Relaxed crystal structures

MgCrTi2N4 (I-4m2), relaxed in r2SCAN:
{"group": "I-4m2", "cell": {"a": 4.212, "c": 8.429}, "sites": [["Mg", "2a", 0, 0, 0], ["Ti", "2b", 0, 0, 0.5], ["Cr", "2c", 0, 0.5, 0.25], ["Ti", "2d", 0, 0.5, 0.75], ["N", "4e", 0, 0, 0.2544], ["N", "4f", 0, 0.5, -0.0008]]}

Mg2FeTi3N6 (C2/m), relaxed in r2SCAN:
{"group": "C2/m", "cell": {"a": 15.622, "b": 3.005, "c": 5.228, "beta": 109.28}, "sites": [["Fe", "2a", 0, 0, 0], ["Mg", "4i", 0.333, 0, 0.0022], ["Ti", "2d", 0, 0.5, 0.5], ["Ti", "4i", 0.8336, 0, 0.5057], ["N", "4i", 0.2519, 0, 0.2695], ["N", "4i", 0.5851, 0, 0.264], ["N", "4i", 0.9192, 0, 0.2673]]}

Mg3InTi12N12S6 (P-31m), relaxed in r2SCAN:
{"group": "P-31m", "cell": {"a": 5.336, "c": 17.439}, "sites": [["In", "1b", 0, 0, 0.5], ["Mg", "1a", 0, 0, 0], ["Mg", "2c", "1/3", "2/3", 0], ["N", "6k", 0.3334, 0, 0.0767], ["Ti", "6k", 0.6651, 0, 0.141], ["N", "2e", 0, 0, 0.2115], ["N", "4h", "1/3", "2/3", 0.2109], ["Ti", "6k", 0.3319, 0, 0.2788], ["S", "6k", 0.6646, 0, 0.3689]]}

Mg3NiTi4N8 (P-4m2), relaxed in r2SCAN:
{"group": "P-4m2", "cell": {"a": 4.22, "c": 8.574}, "sites": [["Ni", "1a", 0, 0, 0], ["Ti", "1b", 0.5, 0.5, 0], ["Mg", "1c", 0.5, 0.5, 0.5], ["Ti", "1d", 0, 0, 0.5], ["Mg", "2g", 0, 0.5, 0.2482], ["Ti", "2g", 0, 0.5, 0.753], ["N", "2e", 0, 0, 0.2598], ["N", "2f", 0.5, 0.5, 0.2371], ["N", "2g", 0, 0.5, -0.0095], ["N", "2g", 0, 0.5, 0.512]]}

Mg2FeTi3N6 (Imma), relaxed in r2SCAN:
{"group": "Imma", "cell": {"a": 12.645, "b": 4.249, "c": 8.577}, "sites": [["Fe", "4e", 0, 0.25, 0.8745], ["Mg", "8i", 0.3327, 0.25, 0.8759], ["Ti", "4e", 0, 0.25, 0.3765], ["Ti", "8i", 0.3353, 0.25, 0.3731], ["N", "4e", 0, 0.25, 0.1339], ["N", "4e", 0, 0.25, 0.6157], ["N", "8i", 0.3334, 0.25, 0.1361], ["N", "8i", 0.3359, 0.25, 0.615]]}
